Relaxed structures from a DFT study of an adlayer of Me-amd on Si-terminated CoSi2(111)

They can include metastable forms and reference structures, such as a clean host or a free molecule. Learned potentials proposed many of the starting structures, and made any amorphous part.

A slab (C4Co48H9N2Si96), relaxed in rev-vdW-DF2 with the first 72 atoms held:
159
Lattice="13.1029 0 0 -6.5515 11.3475 0 0 0 30" pbc="T T F"
Si 4.368 0 6
Si 10.919 0 6
Si 1.092 1.891 6
Si 7.643 1.891 6
Si -2.184 3.783 6
Si 4.368 3.783 6
Si 1.092 5.674 6
Si 7.643 5.674 6
Si -2.184 7.565 6
Si 4.368 7.565 6
Si -5.46 9.456 6
Si 1.092 9.456 6
Co 2.184 0 6.772
Co 8.735 0 6.772
Co -1.092 1.891 6.772
Co 5.46 1.891 6.772
Co 2.184 3.783 6.772
Co 8.735 3.783 6.772
Co -1.092 5.674 6.772
Co 5.459 5.674 6.772
Co -4.368 7.565 6.772
Co 2.184 7.565 6.772
Co -1.092 9.456 6.772
Co 5.459 9.456 6.772
Si 0 0 7.544
Si 6.551 0 7.544
Si 3.276 1.891 7.544
Si 9.827 1.891 7.544
Si 0 3.783 7.544
Si 6.551 3.783 7.544
Si -3.276 5.674 7.544
Si 3.276 5.674 7.544
Si 0 7.565 7.544
Si 6.551 7.565 7.544
Si -3.276 9.456 7.544
Si 3.276 9.456 7.544
Si 2.184 0 9.088
Si 8.735 0 9.088
Si -1.092 1.891 9.088
Si 5.46 1.891 9.088
Si 2.184 3.783 9.088
Si 8.735 3.783 9.088
Si -1.092 5.674 9.088
Si 5.459 5.674 9.088
Si -4.368 7.565 9.088
Si 2.184 7.565 9.088
Si -1.092 9.456 9.088
Si 5.459 9.456 9.088
Co 0 0 9.861
Co 6.551 0 9.861
Co 3.276 1.891 9.861
Co 9.827 1.891 9.861
Co 0 3.783 9.861
Co 6.551 3.783 9.861
Co -3.276 5.674 9.861
Co 3.276 5.674 9.861
Co 0 7.565 9.861
Co 6.551 7.565 9.861
Co -3.276 9.456 9.861
Co 3.276 9.456 9.861
Si 4.368 0 10.633
Si 10.919 0 10.633
Si 1.092 1.891 10.633
Si 7.643 1.891 10.633
Si -2.184 3.783 10.633
Si 4.368 3.783 10.633
Si 1.092 5.674 10.633
Si 7.643 5.674 10.633
Si -2.184 7.565 10.633
Si 4.368 7.565 10.633
Si -5.46 9.456 10.633
Si 1.092 9.456 10.633
Si 6.562 0.012 12.186
Si 3.268 1.89 12.184
Si 9.829 1.893 12.183
Si -0.011 3.782 12.189
Si 6.56 3.782 12.18
Si 3.276 5.674 12.185
Si 9.825 5.667 12.186
Si 6.555 7.546 12.189
Si 0.003 7.568 12.181
Si 3.275 9.45 12.184
Si -3.283 9.453 12.18
Si 6.548 11.345 12.184
Co 1.083 1.891 12.938
Co 4.372 3.785 12.935
Co 1.093 5.674 12.931
Co -2.184 7.566 12.924
Co 4.369 7.558 12.937
Co 1.093 9.459 12.938
Co 7.635 9.45 12.931
Co -2.188 11.341 12.927
Co 4.364 11.346 12.933
Co 7.663 1.907 12.972
Co 10.908 3.78 12.957
Co 7.654 5.659 12.962
Si 5.46 1.888 13.667
Si 12 1.886 13.73
Si 2.176 3.781 13.708
Si -1.091 5.677 13.707
Si 5.465 5.665 13.726
Si -4.365 7.566 13.71
Si 2.185 7.564 13.721
Si 5.457 9.445 13.714
Si -1.087 9.459 13.709
Si -4.375 11.344 13.711
Si 2.186 11.344 13.721
Si 8.741 3.789 13.797
Si 1.098 5.676 15.244
Si -2.177 7.586 15.224
Si 7.628 9.462 15.243
Si -2.205 11.328 15.235
Si 4.381 11.303 15.232
Si 1.068 1.88 15.254
Si 7.657 1.911 15.283
Si -2.179 3.776 15.268
Si 4.344 3.785 15.251
Si 7.656 5.67 15.282
Si 4.369 7.546 15.254
Si 1.096 9.448 15.253
Co 5.435 1.878 15.93
Co 8.734 0.001 16.029
Co 11.977 1.876 16.045
Co 2.17 3.775 16.01
Co 5.464 5.65 16.035
Co -1.084 5.68 16.001
Co -4.378 7.589 16.009
Co 2.185 7.555 16.029
Co -1.094 9.45 16.016
Co 5.454 9.433 16.021
Co -4.387 11.339 16.017
Co 8.765 3.816 16.178
Si -3.236 5.785 16.642
Si -0.018 11.342 16.65
Si 9.835 1.804 16.744
Si 3.263 1.877 16.657
Si 0.003 3.78 16.673
Si 6.537 3.769 16.697
Si 3.277 5.66 16.71
Si -0.001 7.567 16.711
Si 6.544 7.553 16.708
Si 3.271 9.449 16.705
Si -3.273 9.462 16.708
Si 6.534 11.336 16.712
N 9.117 3.025 18.058
H -2.048 3.812 18.363
N 6.81 3.152 18.456
C 7.981 2.693 18.821
H 4.804 3.534 18.891
C 10.159 3.594 18.957
C 5.637 2.96 19.319
H 5.342 1.902 19.364
H 9.788 4.529 19.408
H 10.445 2.885 19.748
H 7.322 1.069 20.035
H 9.088 1.29 20.01
C 8.128 1.817 20.028
H 5.85 3.332 20.331
H 8.056 2.391 20.966

A slab (C4Co48H9N2Si96), relaxed in rev-vdW-DF2 with the first 72 atoms held:
159
Lattice="13.1029 0 0 -6.5515 11.3475 0 0 0 30" pbc="T T F"
Si 4.368 0 6
Si 10.919 0 6
Si 1.092 1.891 6
Si 7.643 1.891 6
Si -2.184 3.783 6
Si 4.368 3.783 6
Si 1.092 5.674 6
Si 7.643 5.674 6
Si -2.184 7.565 6
Si 4.368 7.565 6
Si -5.46 9.456 6
Si 1.092 9.456 6
Co 2.184 0 6.772
Co 8.735 0 6.772
Co -1.092 1.891 6.772
Co 5.46 1.891 6.772
Co 2.184 3.783 6.772
Co 8.735 3.783 6.772
Co -1.092 5.674 6.772
Co 5.459 5.674 6.772
Co -4.368 7.565 6.772
Co 2.184 7.565 6.772
Co -1.092 9.456 6.772
Co 5.459 9.456 6.772
Si 0 0 7.544
Si 6.551 0 7.544
Si 3.276 1.891 7.544
Si 9.827 1.891 7.544
Si 0 3.783 7.544
Si 6.551 3.783 7.544
Si -3.276 5.674 7.544
Si 3.276 5.674 7.544
Si 0 7.565 7.544
Si 6.551 7.565 7.544
Si -3.276 9.456 7.544
Si 3.276 9.456 7.544
Si 2.184 0 9.088
Si 8.735 0 9.088
Si -1.092 1.891 9.088
Si 5.46 1.891 9.088
Si 2.184 3.783 9.088
Si 8.735 3.783 9.088
Si -1.092 5.674 9.088
Si 5.459 5.674 9.088
Si -4.368 7.565 9.088
Si 2.184 7.565 9.088
Si -1.092 9.456 9.088
Si 5.459 9.456 9.088
Co 0 0 9.861
Co 6.551 0 9.861
Co 3.276 1.891 9.861
Co 9.827 1.891 9.861
Co 0 3.783 9.861
Co 6.551 3.783 9.861
Co -3.276 5.674 9.861
Co 3.276 5.674 9.861
Co 0 7.565 9.861
Co 6.551 7.565 9.861
Co -3.276 9.456 9.861
Co 3.276 9.456 9.861
Si 4.368 0 10.633
Si 10.919 0 10.633
Si 1.092 1.891 10.633
Si 7.643 1.891 10.633
Si -2.184 3.783 10.633
Si 4.368 3.783 10.633
Si 1.092 5.674 10.633
Si 7.643 5.674 10.633
Si -2.184 7.565 10.633
Si 4.368 7.565 10.633
Si -5.46 9.456 10.633
Si 1.092 9.456 10.633
Si 0.001 0 12.18
Si 3.29 1.865 12.189
Si 9.829 1.893 12.182
Si 0.003 3.777 12.181
Si 6.552 3.785 12.182
Si -3.263 5.697 12.191
Si 3.274 5.675 12.18
Si -0.003 7.566 12.182
Si 6.544 7.565 12.181
Si -3.275 9.454 12.183
Si 3.244 9.456 12.189
Si -0.006 11.337 12.178
Co 10.919 0 12.926
Co 1.1 1.886 12.933
Co 7.64 1.886 12.932
Co -2.182 3.787 12.931
Co 4.366 3.783 12.926
Co 1.092 5.671 12.924
Co 7.645 5.677 12.931
Co 4.358 7.57 12.933
Co 7.64 9.455 12.924
Co -2.166 7.597 12.978
Co 1.053 9.449 12.985
Co -2.172 11.31 12.985
Si -1.089 1.891 13.711
Si 5.46 1.887 13.682
Si 2.187 3.776 13.706
Si 8.738 3.788 13.701
Si -1.087 5.675 13.713
Si 5.457 5.677 13.711
Si -4.37 7.57 13.712
Si 2.179 7.559 13.715
Si 5.451 9.456 13.706
Si -4.371 11.341 13.715
Si 2.179 11.346 13.684
Si -1.092 9.457 13.862
Si 10.934 0.006 15.235
Si 1.094 1.895 15.247
Si 7.652 1.908 15.249
Si -2.179 3.778 15.243
Si 4.363 3.801 15.235
Si 1.106 5.649 15.22
Si 7.635 5.676 15.242
Si 4.368 7.57 15.246
Si 7.612 9.457 15.219
Si -2.175 7.581 15.296
Si 1.063 9.463 15.316
Si -2.164 11.328 15.316
Co 2.181 0.002 16.014
Co 8.748 0.007 15.956
Co -1.083 1.894 16.018
Co 5.457 1.909 15.953
Co 2.186 3.784 16.012
Co 8.738 3.789 16.001
Co -1.093 5.667 16.013
Co 5.456 5.684 16.018
Co 2.186 7.565 16.014
Co 8.729 7.561 16.012
Co 5.457 9.46 16.012
Co -1.099 9.446 16.374
Si 6.589 0.068 16.722
Si 3.281 1.908 16.671
Si 9.836 1.893 16.674
Si 0.008 3.784 16.706
Si 6.548 3.793 16.672
Si 3.274 5.671 16.702
Si 9.817 5.659 16.677
Si 0.069 7.456 16.664
Si 6.548 7.574 16.705
Si -3.407 9.461 16.66
Si 3.285 9.47 16.673
Si 6.549 11.345 16.702
H -2.152 7.549 18.408
N -1.149 9.401 18.386
N 6.55 0.049 18.526
H 7.635 1.832 18.573
C -1.787 8.3 19.116
C -0.618 10.364 19.133
C 7.168 1.136 19.282
H -2.652 8.65 19.704
H -1.077 7.799 19.795
H 6.422 1.702 19.862
H 7.96 0.764 19.951
C -0.701 10.31 20.633
H -0.155 9.434 21.015
H -1.746 10.204 20.955
H -0.286 11.205 21.101

A slab (C4Co48H9N2Si96), relaxed in rev-vdW-DF2 with the first 72 atoms held:
159
Lattice="13.1029 0 0 -6.5515 11.3475 0 0 0 30" pbc="T T F"
Si 4.368 0 6
Si 10.919 0 6
Si 1.092 1.891 6
Si 7.643 1.891 6
Si -2.184 3.783 6
Si 4.368 3.783 6
Si 1.092 5.674 6
Si 7.643 5.674 6
Si -2.184 7.565 6
Si 4.368 7.565 6
Si -5.46 9.456 6
Si 1.092 9.456 6
Co 2.184 0 6.772
Co 8.735 0 6.772
Co -1.092 1.891 6.772
Co 5.46 1.891 6.772
Co 2.184 3.783 6.772
Co 8.735 3.783 6.772
Co -1.092 5.674 6.772
Co 5.459 5.674 6.772
Co -4.368 7.565 6.772
Co 2.184 7.565 6.772
Co -1.092 9.456 6.772
Co 5.459 9.456 6.772
Si 0 0 7.544
Si 6.551 0 7.544
Si 3.276 1.891 7.544
Si 9.827 1.891 7.544
Si 0 3.783 7.544
Si 6.551 3.783 7.544
Si -3.276 5.674 7.544
Si 3.276 5.674 7.544
Si 0 7.565 7.544
Si 6.551 7.565 7.544
Si -3.276 9.456 7.544
Si 3.276 9.456 7.544
Si 2.184 0 9.088
Si 8.735 0 9.088
Si -1.092 1.891 9.088
Si 5.46 1.891 9.088
Si 2.184 3.783 9.088
Si 8.735 3.783 9.088
Si -1.092 5.674 9.088
Si 5.459 5.674 9.088
Si -4.368 7.565 9.088
Si 2.184 7.565 9.088
Si -1.092 9.456 9.088
Si 5.459 9.456 9.088
Co 0 0 9.861
Co 6.551 0 9.861
Co 3.276 1.891 9.861
Co 9.827 1.891 9.861
Co 0 3.783 9.861
Co 6.551 3.783 9.861
Co -3.276 5.674 9.861
Co 3.276 5.674 9.861
Co 0 7.565 9.861
Co 6.551 7.565 9.861
Co -3.276 9.456 9.861
Co 3.276 9.456 9.861
Si 4.368 0 10.633
Si 10.919 0 10.633
Si 1.092 1.891 10.633
Si 7.643 1.891 10.633
Si -2.184 3.783 10.633
Si 4.368 3.783 10.633
Si 1.092 5.674 10.633
Si 7.643 5.674 10.633
Si -2.184 7.565 10.633
Si 4.368 7.565 10.633
Si -5.46 9.456 10.633
Si 1.092 9.456 10.633
Si 3.274 1.885 12.184
Si 9.823 1.889 12.181
Si 0.013 3.753 12.189
Si 6.553 3.786 12.181
Si 3.272 5.67 12.18
Si 9.824 5.672 12.18
Si 0.001 7.557 12.181
Si 6.565 7.589 12.188
Si -3.277 9.456 12.183
Si 3.271 9.452 12.181
Si -6.543 11.344 12.177
Si -0.026 11.345 12.192
Co 7.639 1.89 12.931
Co 4.367 3.782 12.924
Co 10.918 3.781 12.927
Co 1.09 5.662 12.932
Co 7.642 5.682 12.933
Co -2.184 7.561 12.924
Co 4.366 7.561 12.925
Co 1.087 9.454 12.932
Co 4.37 11.343 12.931
Co 1.116 1.859 12.986
Co -5.435 9.483 12.986
Co -2.22 11.345 12.977
Si 5.455 1.894 13.711
Si 12.012 1.884 13.682
Si 2.188 3.78 13.715
Si 8.732 3.784 13.711
Si -1.089 5.664 13.706
Si 5.462 5.679 13.704
Si -4.363 7.563 13.717
Si 2.18 7.559 13.71
Si -1.097 9.45 13.711
Si 5.461 9.456 13.685
Si 2.176 11.346 13.702
Si -4.369 11.345 13.861
Si 10.9 -0.001 15.248
Si 7.645 1.898 15.242
Si 4.382 3.808 15.22
Si 10.906 3.794 15.236
Si 1.089 5.671 15.245
Si 7.639 5.674 15.246
Si -2.169 7.537 15.22
Si 4.356 7.552 15.234
Si 1.095 9.447 15.243
Si 1.1 1.861 15.319
Si -5.451 9.48 15.317
Si -2.201 11.345 15.296
Co 5.464 1.891 16.009
Co 11.995 1.898 15.953
Co 2.18 3.783 16.016
Co 8.726 3.788 16.018
Co -1.094 5.669 16.012
Co 5.456 5.674 16.009
Co 2.177 7.554 16.017
Co 8.734 7.559 16.018
Co 5.444 9.445 15.957
Co -1.086 9.45 16.009
Co 2.176 11.346 16.003
Co -4.355 11.343 16.37
Si 9.82 1.899 16.67
Si 3.335 2.004 16.661
Si -0.018 3.782 16.673
Si 6.544 3.787 16.703
Si -3.273 5.67 16.705
Si 3.279 5.672 16.702
Si -0.006 7.557 16.702
Si 6.534 7.56 16.675
Si -3.215 9.338 16.662
Si 3.269 9.445 16.674
Si 0.016 11.345 16.674
Si 6.475 11.345 16.72
N 2.26 0.003 18.383
H 4.367 0.002 18.404
N 13.062 0.005 18.524
H 10.975 -0.001 18.569
C 1.161 0.007 19.131
C 3.533 -0.001 19.113
C 11.811 0.006 19.28
H -2.915 10.447 19.743
H 3.638 0.893 19.752
H 11.714 0.911 19.899
H 5.168 10.455 19.91
C 1.251 0.013 20.631
H 1.804 0.898 20.978
H -4.749 10.477 20.986
H 0.266 0.016 21.104

A slab (C4Co48H9N2Si96), relaxed in rev-vdW-DF2 with the first 72 atoms held:
159
Lattice="13.1029 0 0 -6.5515 11.3475 0 0 0 30" pbc="T T F"
Si 4.368 0 6
Si 10.919 0 6
Si 1.092 1.891 6
Si 7.643 1.891 6
Si -2.184 3.783 6
Si 4.368 3.783 6
Si 1.092 5.674 6
Si 7.643 5.674 6
Si -2.184 7.565 6
Si 4.368 7.565 6
Si -5.46 9.456 6
Si 1.092 9.456 6
Co 2.184 0 6.772
Co 8.735 0 6.772
Co -1.092 1.891 6.772
Co 5.46 1.891 6.772
Co 2.184 3.783 6.772
Co 8.735 3.783 6.772
Co -1.092 5.674 6.772
Co 5.459 5.674 6.772
Co -4.368 7.565 6.772
Co 2.184 7.565 6.772
Co -1.092 9.456 6.772
Co 5.459 9.456 6.772
Si 0 0 7.544
Si 6.551 0 7.544
Si 3.276 1.891 7.544
Si 9.827 1.891 7.544
Si 0 3.783 7.544
Si 6.551 3.783 7.544
Si -3.276 5.674 7.544
Si 3.276 5.674 7.544
Si 0 7.565 7.544
Si 6.551 7.565 7.544
Si -3.276 9.456 7.544
Si 3.276 9.456 7.544
Si 2.184 0 9.088
Si 8.735 0 9.088
Si -1.092 1.891 9.088
Si 5.46 1.891 9.088
Si 2.184 3.783 9.088
Si 8.735 3.783 9.088
Si -1.092 5.674 9.088
Si 5.459 5.674 9.088
Si -4.368 7.565 9.088
Si 2.184 7.565 9.088
Si -1.092 9.456 9.088
Si 5.459 9.456 9.088
Co 0 0 9.861
Co 6.551 0 9.861
Co 3.276 1.891 9.861
Co 9.827 1.891 9.861
Co 0 3.783 9.861
Co 6.551 3.783 9.861
Co -3.276 5.674 9.861
Co 3.276 5.674 9.861
Co 0 7.565 9.861
Co 6.551 7.565 9.861
Co -3.276 9.456 9.861
Co 3.276 9.456 9.861
Si 4.368 0 10.633
Si 10.919 0 10.633
Si 1.092 1.891 10.633
Si 7.643 1.891 10.633
Si -2.184 3.783 10.633
Si 4.368 3.783 10.633
Si 1.092 5.674 10.633
Si 7.643 5.674 10.633
Si -2.184 7.565 10.633
Si 4.368 7.565 10.633
Si -5.46 9.456 10.633
Si 1.092 9.456 10.633
Si 3.278 1.902 12.169
Si 9.829 1.892 12.186
Si -0.007 3.792 12.184
Si 6.554 3.79 12.188
Si 3.273 5.666 12.188
Si 9.825 5.676 12.186
Si 6.54 7.547 12.181
Si 0.002 7.554 12.189
Si -3.276 9.438 12.169
Si 3.276 9.452 12.186
Si 0.009 11.346 12.183
Si 6.54 11.344 12.179
Co 10.918 -0.001 12.946
Co 1.082 1.907 12.937
Co 7.647 1.892 12.94
Co -2.187 3.788 12.938
Co 4.361 7.556 12.938
Co 7.629 9.429 12.928
Co 1.094 9.452 12.942
Co -2.173 11.343 12.933
Co 4.37 3.784 12.954
Co 1.094 5.662 12.952
Co 7.646 5.681 12.953
Co -2.182 7.56 12.953
Si -4.365 11.338 13.563
Si 5.461 1.891 13.696
Si 11.997 1.897 13.719
Si 2.194 3.773 13.743
Si 8.735 3.789 13.723
Si -1.088 5.669 13.732
Si 5.463 5.678 13.733
Si -4.358 7.573 13.743
Si 2.181 7.556 13.724
Si 5.444 9.447 13.715
Si -1.092 9.452 13.703
Si 2.177 11.346 13.721
Si 7.6 9.426 15.247
Si 4.355 0.001 15.252
Si 10.899 0.004 15.261
Si 1.045 1.936 15.256
Si 7.649 1.909 15.256
Si -2.191 3.798 15.256
Si 4.382 3.803 15.276
Si 1.115 5.638 15.275
Si 7.668 5.718 15.274
Si -2.168 7.55 15.273
Si 4.361 7.557 15.255
Si 1.094 9.443 15.258
Co 2.094 0.006 15.777
Co 8.721 0.001 16.024
Co 5.449 1.899 15.983
Co 11.975 1.91 16.027
Co 8.733 3.808 16.024
Co -1.071 5.658 16.037
Co 5.483 5.695 16.039
Co 2.183 7.544 16.025
Co -1.106 9.45 15.994
Co 5.426 9.444 16.022
Co 2.223 3.726 16.068
Co -4.326 7.633 16.068
Si 13.08 0.004 16.623
Si 6.54 0.001 16.655
Si 3.25 1.712 16.747
Si 9.795 1.899 16.711
Si 0.018 3.768 16.733
Si 6.555 3.779 16.696
Si -3.27 5.691 16.712
Si 3.284 5.662 16.714
Si 0.007 7.571 16.697
Si 6.571 7.587 16.73
Si 3.246 9.452 16.71
Si -3.305 9.65 16.753
N 3.352 1.212 18.541
N -3.229 10.156 18.548
H 3.824 3.245 18.727
H -2.846 8.106 18.754
C 3.282 0.013 19.157
C 3.537 2.412 19.384
C -3.103 8.956 19.402
H 2.606 2.705 19.894
H -4.052 8.707 19.903
H 4.341 2.267 20.119
H -2.303 9.072 20.145
C 3.19 0.016 20.664
H 2.697 0.922 21.029
H -3.928 10.5 21.024
H -2.358 11.32 21.12

A slab (C4Co48H9N2Si96), relaxed in rev-vdW-DF2 with the first 72 atoms held:
159
Lattice="13.1029 0 0 -6.5515 11.3475 0 0 0 30" pbc="T T F"
Si 4.368 0 6
Si 10.919 0 6
Si 1.092 1.891 6
Si 7.643 1.891 6
Si -2.184 3.783 6
Si 4.368 3.783 6
Si 1.092 5.674 6
Si 7.643 5.674 6
Si -2.184 7.565 6
Si 4.368 7.565 6
Si -5.46 9.456 6
Si 1.092 9.456 6
Co 2.184 0 6.772
Co 8.735 0 6.772
Co -1.092 1.891 6.772
Co 5.46 1.891 6.772
Co 2.184 3.783 6.772
Co 8.735 3.783 6.772
Co -1.092 5.674 6.772
Co 5.459 5.674 6.772
Co -4.368 7.565 6.772
Co 2.184 7.565 6.772
Co -1.092 9.456 6.772
Co 5.459 9.456 6.772
Si 0 0 7.544
Si 6.551 0 7.544
Si 3.276 1.891 7.544
Si 9.827 1.891 7.544
Si 0 3.783 7.544
Si 6.551 3.783 7.544
Si -3.276 5.674 7.544
Si 3.276 5.674 7.544
Si 0 7.565 7.544
Si 6.551 7.565 7.544
Si -3.276 9.456 7.544
Si 3.276 9.456 7.544
Si 2.184 0 9.088
Si 8.735 0 9.088
Si -1.092 1.891 9.088
Si 5.46 1.891 9.088
Si 2.184 3.783 9.088
Si 8.735 3.783 9.088
Si -1.092 5.674 9.088
Si 5.459 5.674 9.088
Si -4.368 7.565 9.088
Si 2.184 7.565 9.088
Si -1.092 9.456 9.088
Si 5.459 9.456 9.088
Co 0 0 9.861
Co 6.551 0 9.861
Co 3.276 1.891 9.861
Co 9.827 1.891 9.861
Co 0 3.783 9.861
Co 6.551 3.783 9.861
Co -3.276 5.674 9.861
Co 3.276 5.674 9.861
Co 0 7.565 9.861
Co 6.551 7.565 9.861
Co -3.276 9.456 9.861
Co 3.276 9.456 9.861
Si 4.368 0 10.633
Si 10.919 0 10.633
Si 1.092 1.891 10.633
Si 7.643 1.891 10.633
Si -2.184 3.783 10.633
Si 4.368 3.783 10.633
Si 1.092 5.674 10.633
Si 7.643 5.674 10.633
Si -2.184 7.565 10.633
Si 4.368 7.565 10.633
Si -5.46 9.456 10.633
Si 1.092 9.456 10.633
Si 0.002 0.01 12.169
Si 6.553 0.001 12.186
Si 3.278 1.898 12.188
Si 9.82 1.9 12.184
Si -0.003 3.775 12.188
Si 6.549 3.784 12.186
Si 3.265 5.655 12.181
Si 9.83 5.662 12.189
Si 6.552 7.546 12.169
Si 0.001 7.56 12.186
Si -3.267 9.454 12.183
Si 3.264 9.453 12.179
Co 4.371 0 12.94
Co 10.909 0.015 12.937
Co 7.64 1.896 12.938
Co 1.086 5.664 12.938
Co 4.353 7.537 12.928
Co -2.182 7.56 12.942
Co -5.449 9.451 12.933
Co 1.09 9.455 12.946
Co 1.095 1.892 12.954
Co 4.371 3.789 12.953
Co 10.922 3.77 12.952
Co 7.645 5.668 12.953
Si 5.463 9.447 13.563
Si 2.185 -0.001 13.697
Si 8.721 0.005 13.718
Si -1.081 1.881 13.744
Si 5.459 1.897 13.723
Si 2.187 3.785 13.733
Si 8.739 3.777 13.732
Si -1.095 5.664 13.723
Si 5.469 5.681 13.743
Si 2.168 7.556 13.715
Si 8.736 7.56 13.702
Si -1.099 9.454 13.721
Si 4.324 7.533 15.247
Si 4.372 0.017 15.256
Si 10.873 0.043 15.256
Si 1.107 1.911 15.275
Si 7.636 1.905 15.256
Si -2.161 3.745 15.275
Si 4.392 3.825 15.273
Si 1.085 5.665 15.255
Si 7.659 5.658 15.273
Si -2.181 7.551 15.257
Si 1.072 9.459 15.261
Si 7.631 9.456 15.252
Co 5.369 9.46 15.776
Co 2.172 0.007 15.985
Co 8.699 0.017 16.027
Co 5.457 1.915 16.024
Co 2.207 3.802 16.039
Co 8.756 3.765 16.037
Co -1.093 5.651 16.025
Co 2.15 7.552 16.022
Co 8.722 7.558 15.992
Co -1.106 9.456 16.024
Co -1.052 1.833 16.068
Co 5.5 5.74 16.067
Si 3.253 9.458 16.623
Si 6.519 0.006 16.711
Si 3.279 1.887 16.697
Si 9.845 1.875 16.733
Si 0.008 3.769 16.714
Si 6.557 3.798 16.712
Si -3.269 5.678 16.697
Si 3.295 5.694 16.73
Si -0.03 7.559 16.71
Si -3.287 9.456 16.655
Si 6.525 11.164 16.75
Si 6.523 7.756 16.751
N 6.604 8.258 18.545
N 6.619 10.661 18.544
H 0.518 1.351 18.738
H 7.012 6.212 18.744
C 6.555 9.46 19.157
C 0.236 0.513 19.391
C 6.745 7.056 19.395
H 12.402 0.795 19.897
H 5.8 6.794 19.897
H 1.037 0.374 20.131
H 7.545 7.181 20.138
C 6.458 9.462 20.663
H 5.916 8.583 21.024
H 5.939 10.353 21.024
H 7.461 9.448 21.123

A slab (C8Co48H18N4Si96), relaxed in rev-vdW-DF2 with the first 72 atoms held:
174
Lattice="13.1029 0 0 -6.5515 11.3475 0 0 0 30" pbc="T T F"
Si 4.368 0 6
Si 10.919 0 6
Si 1.092 1.891 6
Si 7.643 1.891 6
Si -2.184 3.783 6
Si 4.368 3.783 6
Si 1.092 5.674 6
Si 7.643 5.674 6
Si -2.184 7.565 6
Si 4.368 7.565 6
Si -5.46 9.456 6
Si 1.092 9.456 6
Co 2.184 0 6.772
Co 8.735 0 6.772
Co -1.092 1.891 6.772
Co 5.46 1.891 6.772
Co 2.184 3.783 6.772
Co 8.735 3.783 6.772
Co -1.092 5.674 6.772
Co 5.459 5.674 6.772
Co -4.368 7.565 6.772
Co 2.184 7.565 6.772
Co -1.092 9.456 6.772
Co 5.459 9.456 6.772
Si 0 0 7.544
Si 6.551 0 7.544
Si 3.276 1.891 7.544
Si 9.827 1.891 7.544
Si 0 3.783 7.544
Si 6.551 3.783 7.544
Si -3.276 5.674 7.544
Si 3.276 5.674 7.544
Si 0 7.565 7.544
Si 6.551 7.565 7.544
Si -3.276 9.456 7.544
Si 3.276 9.456 7.544
Si 2.184 0 9.088
Si 8.735 0 9.088
Si -1.092 1.891 9.088
Si 5.46 1.891 9.088
Si 2.184 3.783 9.088
Si 8.735 3.783 9.088
Si -1.092 5.674 9.088
Si 5.459 5.674 9.088
Si -4.368 7.565 9.088
Si 2.184 7.565 9.088
Si -1.092 9.456 9.088
Si 5.459 9.456 9.088
Co 0 0 9.861
Co 6.551 0 9.861
Co 3.276 1.891 9.861
Co 9.827 1.891 9.861
Co 0 3.783 9.861
Co 6.551 3.783 9.861
Co -3.276 5.674 9.861
Co 3.276 5.674 9.861
Co 0 7.565 9.861
Co 6.551 7.565 9.861
Co -3.276 9.456 9.861
Co 3.276 9.456 9.861
Si 4.368 0 10.633
Si 10.919 0 10.633
Si 1.092 1.891 10.633
Si 7.643 1.891 10.633
Si -2.184 3.783 10.633
Si 4.368 3.783 10.633
Si 1.092 5.674 10.633
Si 7.643 5.674 10.633
Si -2.184 7.565 10.633
Si 4.368 7.565 10.633
Si -5.46 9.456 10.633
Si 1.092 9.456 10.633
Si 6.564 0.016 12.184
Si 3.272 1.896 12.18
Si 9.837 1.877 12.187
Si -0.015 3.784 12.183
Si 6.56 3.779 12.18
Si 3.288 5.69 12.184
Si 9.827 5.669 12.183
Si -0.004 7.57 12.18
Si 6.561 7.551 12.187
Si -3.29 9.458 12.183
Si 3.285 9.453 12.18
Si 6.551 11.343 12.183
Co 1.083 1.897 12.927
Co 4.373 3.789 12.932
Co 10.904 3.78 12.95
Co 1.092 5.671 12.921
Co -2.193 7.57 12.927
Co 1.097 9.463 12.932
Co 7.628 9.453 12.95
Co -2.184 11.345 12.921
Co 7.666 1.902 12.967
Co 7.656 5.657 12.955
Co 4.391 7.576 12.967
Co 4.38 11.331 12.955
Si 2.179 0.005 13.699
Si 5.464 1.892 13.671
Si 12.004 1.891 13.718
Si 2.184 3.788 13.699
Si -1.097 5.679 13.699
Si 5.469 5.665 13.721
Si 2.188 7.566 13.671
Si 8.728 7.565 13.718
Si -1.092 9.461 13.699
Si 2.193 11.338 13.721
Si 8.741 3.778 13.785
Si 5.465 9.452 13.785
Si 1.074 1.908 15.225
Si 4.348 3.782 15.246
Si 1.077 5.665 15.225
Si -2.202 7.582 15.225
Si 1.072 9.455 15.246
Si -2.198 11.339 15.225
Si 7.657 1.897 15.28
Si 10.91 3.789 15.255
Si 7.667 5.628 15.257
Si 4.382 7.571 15.28
Si 7.634 9.463 15.255
Si 4.391 11.301 15.257
Co 5.439 1.877 15.941
Co 2.163 7.55 15.941
Co 2.172 0.007 16
Co 11.963 1.906 16.033
Co 2.168 3.777 16.009
Co -1.103 5.681 16
Co 5.461 5.656 16.032
Co 8.687 7.579 16.033
Co -1.108 9.451 16.009
Co 2.185 11.329 16.032
Co 8.761 3.802 16.175
Co 5.485 9.476 16.175
Si 0.021 0.11 16.65
Si -3.255 5.783 16.65
Si 9.827 1.792 16.74
Si 3.266 1.886 16.662
Si 0.005 3.794 16.67
Si 6.531 3.771 16.695
Si 3.261 5.664 16.659
Si 6.551 7.465 16.74
Si -0.01 7.56 16.662
Si 3.256 9.444 16.695
Si -3.27 9.468 16.67
Si -0.015 11.338 16.659
N 9.121 3.016 18.055
N 5.845 8.69 18.055
H -2.043 3.796 18.362
H -5.319 9.47 18.362
N 6.816 3.15 18.463
N 3.54 8.824 18.463
C 7.986 2.677 18.815
C 4.71 8.351 18.816
H 4.808 3.516 18.893
H 1.532 9.19 18.893
C 10.16 3.585 18.953
C 6.884 9.259 18.953
C 5.645 2.949 19.323
C 2.369 8.623 19.322
H 5.353 1.889 19.365
H 9.793 4.525 19.398
H 2.077 7.563 19.364
H 6.517 10.199 19.398
H 10.439 2.879 19.751
H 7.163 8.553 19.751
H 7.335 1.008 19.97
H 9.099 1.258 19.978
C 8.129 1.769 20.001
H 4.059 6.682 19.97
H 5.823 6.934 19.979
C 4.854 7.444 20.001
H 5.856 3.318 20.338
H 2.58 8.992 20.338
H 8.034 2.311 20.956
H 4.758 7.986 20.956
